Relaxed structures from a DFT study of Zr on Hf's site next to a vacancy of O in HfO2 (P21/c)

They can include metastable forms and reference structures, such as a clean host or a free molecule. Learned potentials proposed many of the starting structures, and made any amorphous part.

A periodic cell (Hf47O95Zr), relaxed in HSE06:
143
Lattice="-4.2489 10.3633 -5.2169 4.2489 10.3633 5.2169 11.0918 -5.1816 -5.2374" pbc="T T T"
Zr 7.726 5.414 -8.943
O 6.637 3.861 -7.728
O 6.622 8.974 -7.742
O 8.479 0.875 -7.043
O 3.382 6.068 -7.049
O 8.464 6.054 -7.041
O 8.471 11.22 -7.041
Hf 5.076 4.955 -6.752
Hf 5.076 10.144 -6.758
Hf 7.3 2.379 -6.32
Hf 2.188 7.557 -6.314
Hf 7.314 7.554 -6.335
O 9.031 -1.724 -6.044
O 3.908 3.453 -6.033
O 9.014 3.467 -6.029
O -1.211 8.65 -6.02
O 9.037 8.639 -6.043
O 3.897 8.655 -6.028
O 10.851 1.26 -5.353
O 5.744 6.446 -5.402
O 10.849 11.617 -5.353
O 10.834 -3.922 -5.321
O 5.736 1.257 -5.345
O 0.626 6.437 -5.339
O 10.851 6.438 -5.35
O 0.624 11.621 -5.337
O 5.732 11.622 -5.346
O 6.214 3.924 -5.114
O 1.102 9.107 -5.111
O 6.215 9.114 -5.122
O 8.044 1.72 -4.433
O 2.941 6.895 -4.434
O 8.05 6.898 -4.426
O -2.174 12.092 -4.422
O 2.933 12.084 -4.423
O 8.044 12.083 -4.431
Hf 9.776 -2.373 -4.151
Hf 9.764 2.802 -4.15
Hf 4.653 7.994 -4.154
Hf 9.765 7.986 -4.151
Hf 9.762 13.172 -4.153
Hf 4.65 2.803 -4.139
Hf -0.465 7.992 -4.134
Hf -0.456 13.173 -4.137
Hf 4.652 13.17 -4.143
Hf 6.871 0.215 -3.708
Hf 11.993 0.218 -3.719
Hf 1.759 5.399 -3.703
Hf 6.881 5.396 -3.716
Hf 11.983 5.396 -3.715
Hf 1.758 10.578 -3.699
Hf 6.871 10.578 -3.709
Hf 11.984 10.58 -3.715
Hf 6.873 15.765 -3.711
O 8.586 -0.867 -3.428
O 3.476 4.311 -3.424
O 8.588 4.306 -3.422
O -1.631 9.479 -3.39
O 3.476 9.488 -3.418
O 8.591 9.494 -3.429
O 3.477 14.675 -3.419
O 8.59 14.679 -3.431
O 5.312 6.514 -2.755
O 5.303 1.334 -2.731
O 10.42 1.32 -2.742
O 0.193 6.518 -2.726
O 10.42 6.514 -2.738
O 0.19 11.699 -2.725
O 5.304 11.697 -2.73
O 10.419 11.703 -2.74
O 5.307 16.88 -2.732
O 5.782 -1.334 -2.507
O 0.673 3.849 -2.5
O 5.785 3.846 -2.506
O 10.896 3.84 -2.515
O 0.683 9.032 -2.497
O 5.786 9.028 -2.509
O 10.9 9.029 -2.512
O 0.675 14.211 -2.501
O 5.789 14.212 -2.505
O 2.499 0.875 -1.811
O 7.614 0.874 -1.819
O 7.614 6.049 -1.819
O 12.726 6.049 -1.824
O 2.506 6.059 -1.818
O 2.503 11.235 -1.813
O 7.612 11.231 -1.818
O 2.503 16.418 -1.815
Hf 4.217 -0.214 -1.53
Hf -0.895 4.97 -1.527
Hf 4.222 4.968 -1.538
Hf 9.333 4.965 -1.537
Hf -0.904 10.144 -1.528
Hf 4.219 10.147 -1.531
Hf 9.332 10.149 -1.54
Hf -0.891 15.328 -1.524
Hf 4.218 15.328 -1.531
Hf 1.327 2.381 -1.084
Hf 6.44 2.377 -1.095
Hf 11.548 2.37 -1.103
Hf 1.327 7.56 -1.092
Hf 6.443 7.557 -1.102
Hf 11.559 7.558 -1.1
Hf 1.325 12.737 -1.088
Hf 6.435 12.735 -1.094
Hf 1.324 17.921 -1.089
O 3.045 3.466 -0.813
O 8.156 3.463 -0.812
O 13.261 3.458 -0.826
O 3.043 8.646 -0.804
O 8.159 8.643 -0.816
O 3.044 13.824 -0.806
O 4.875 6.441 -0.13
O 9.99 6.44 -0.126
O 4.869 11.618 -0.115
O 0.244 3.932 0.11
O 5.354 3.928 0.104
O 10.466 3.926 0.098
O 0.237 9.105 0.112
O 5.355 9.107 0.104
O 10.467 9.107 0.098
O 0.246 14.288 0.114
O 5.353 14.287 0.106
O 0.226 19.46 0.098
O 2.07 6.898 0.799
O 7.184 6.902 0.789
O 12.305 6.902 0.789
O 2.069 12.081 0.802
O 7.18 12.082 0.795
O 2.068 17.264 0.797
Hf 3.79 7.99 1.079
Hf 8.9 7.99 1.074
Hf 3.785 13.17 1.084
Hf 6.01 5.399 1.514
Hf 6.004 10.579 1.521
O 2.612 4.31 1.802
O 2.61 9.489 1.807
O 7.722 9.492 1.799
O 2.612 14.677 1.803
O 4.441 6.517 2.488
O 4.435 11.699 2.505
O 4.92 9.03 2.714
Hf 3.349 10.144 3.694

A periodic cell (Hf47O95Zr, charge -1, net moment 1 μB), relaxed in HSE06:
143
Lattice="-4.2489 10.3633 -5.2169 4.2489 10.3633 5.2169 11.0918 -5.1816 -5.2374" pbc="T T T"
Zr 7.655 5.479 -8.874
O 6.63 3.81 -7.72
O 6.616 9.041 -7.72
O 8.478 0.863 -7.041
O 8.45 6.027 -6.992
O 3.372 6.059 -7.038
O 8.477 11.23 -7.043
Hf 5.092 4.97 -6.762
Hf 5.069 10.148 -6.753
Hf 7.301 7.564 -6.372
Hf 7.299 2.369 -6.324
Hf 2.184 7.554 -6.309
O 9.039 8.637 -6.054
O 9.042 -1.728 -6.035
O 3.916 3.433 -6.042
O 9.019 3.449 -6.03
O -1.21 8.649 -6.022
O 3.887 8.658 -6.022
O 10.856 6.437 -5.352
O 5.739 6.456 -5.397
O 10.849 11.612 -5.354
O 10.819 -3.913 -5.348
O 5.739 1.252 -5.349
O 10.852 1.253 -5.349
O 0.626 6.433 -5.337
O 0.641 11.621 -5.346
O 5.73 11.63 -5.344
O 6.218 3.93 -5.115
O 1.1 9.109 -5.109
O 6.206 9.121 -5.119
O -2.119 12.079 -4.472
O 8.046 1.717 -4.427
O 2.937 6.901 -4.428
O 8.048 6.902 -4.427
O 2.937 12.087 -4.423
O 8.047 12.075 -4.436
Hf 4.655 7.995 -4.156
Hf 9.76 7.978 -4.157
Hf -0.465 13.167 -4.153
Hf 9.769 13.178 -4.151
Hf 9.823 -2.409 -4.112
Hf 4.652 2.806 -4.148
Hf 9.763 2.804 -4.15
Hf -0.482 8.013 -4.122
Hf 4.652 13.173 -4.143
Hf 6.883 0.207 -3.707
Hf 11.987 0.216 -3.715
Hf 1.753 5.402 -3.701
Hf 6.884 5.405 -3.727
Hf 11.984 5.396 -3.715
Hf 1.757 10.581 -3.7
Hf 6.873 10.579 -3.713
Hf 11.985 10.574 -3.716
Hf 6.879 15.767 -3.708
O 8.588 -0.877 -3.419
O 3.479 4.319 -3.435
O 8.589 4.309 -3.425
O -1.62 9.493 -3.384
O 3.479 9.494 -3.42
O 8.591 9.489 -3.432
O 3.474 14.678 -3.419
O 8.57 14.658 -3.426
O 5.314 6.517 -2.756
O 5.304 1.334 -2.738
O 10.418 1.338 -2.739
O 0.189 6.524 -2.722
O 10.42 6.512 -2.74
O 0.196 11.704 -2.725
O 5.307 11.697 -2.734
O 10.416 11.68 -2.747
O 5.303 16.881 -2.731
O 5.781 -1.335 -2.505
O 5.787 3.848 -2.512
O 10.897 3.848 -2.514
O 0.675 3.851 -2.499
O 0.7 9.033 -2.493
O 5.785 9.026 -2.508
O 10.903 9.021 -2.512
O 0.679 14.218 -2.498
O 5.781 14.21 -2.502
O 2.51 0.875 -1.832
O 7.61 0.88 -1.821
O 7.614 6.049 -1.821
O 12.726 6.048 -1.827
O 2.508 6.062 -1.821
O 2.509 11.241 -1.815
O 7.611 11.221 -1.818
O 2.499 16.422 -1.812
Hf 4.218 -0.213 -1.532
Hf -0.894 4.956 -1.516
Hf 4.227 4.972 -1.545
Hf 9.337 4.971 -1.538
Hf -0.912 10.138 -1.538
Hf 4.221 10.148 -1.534
Hf 9.337 10.143 -1.544
Hf -0.891 15.326 -1.527
Hf 4.214 15.331 -1.529
Hf 1.339 2.37 -1.075
Hf 6.439 2.383 -1.1
Hf 11.548 2.373 -1.102
Hf 1.324 7.559 -1.091
Hf 6.444 7.556 -1.103
Hf 11.578 7.558 -1.089
Hf 1.323 12.738 -1.09
Hf 6.443 12.737 -1.098
Hf 1.316 17.934 -1.08
O 3.057 3.474 -0.833
O 8.158 3.467 -0.814
O 13.247 3.467 -0.822
O 3.044 8.647 -0.807
O 8.159 8.639 -0.818
O 3.043 13.826 -0.804
O 4.875 6.444 -0.131
O 9.99 6.442 -0.127
O 4.871 11.618 -0.119
O 0.264 3.925 0.119
O 5.362 3.934 0.098
O 10.464 3.93 0.099
O 0.237 9.103 0.112
O 5.356 9.106 0.1
O 10.467 9.105 0.099
O 0.246 14.285 0.113
O 5.355 14.285 0.108
O 0.208 19.461 0.086
O 2.07 6.9 0.797
O 7.184 6.901 0.788
O 12.308 6.894 0.793
O 2.074 12.079 0.799
O 7.181 12.083 0.792
O 2.063 17.265 0.801
Hf 3.787 7.992 1.078
Hf 8.902 7.987 1.072
Hf 3.79 13.168 1.085
Hf 6.006 5.4 1.517
Hf 6.007 10.58 1.515
O 2.615 4.316 1.799
O 2.61 9.487 1.806
O 7.725 9.488 1.794
O 2.614 14.672 1.805
O 4.44 6.523 2.487
O 4.442 11.697 2.497
O 4.925 9.033 2.708
Hf 3.357 10.142 3.704
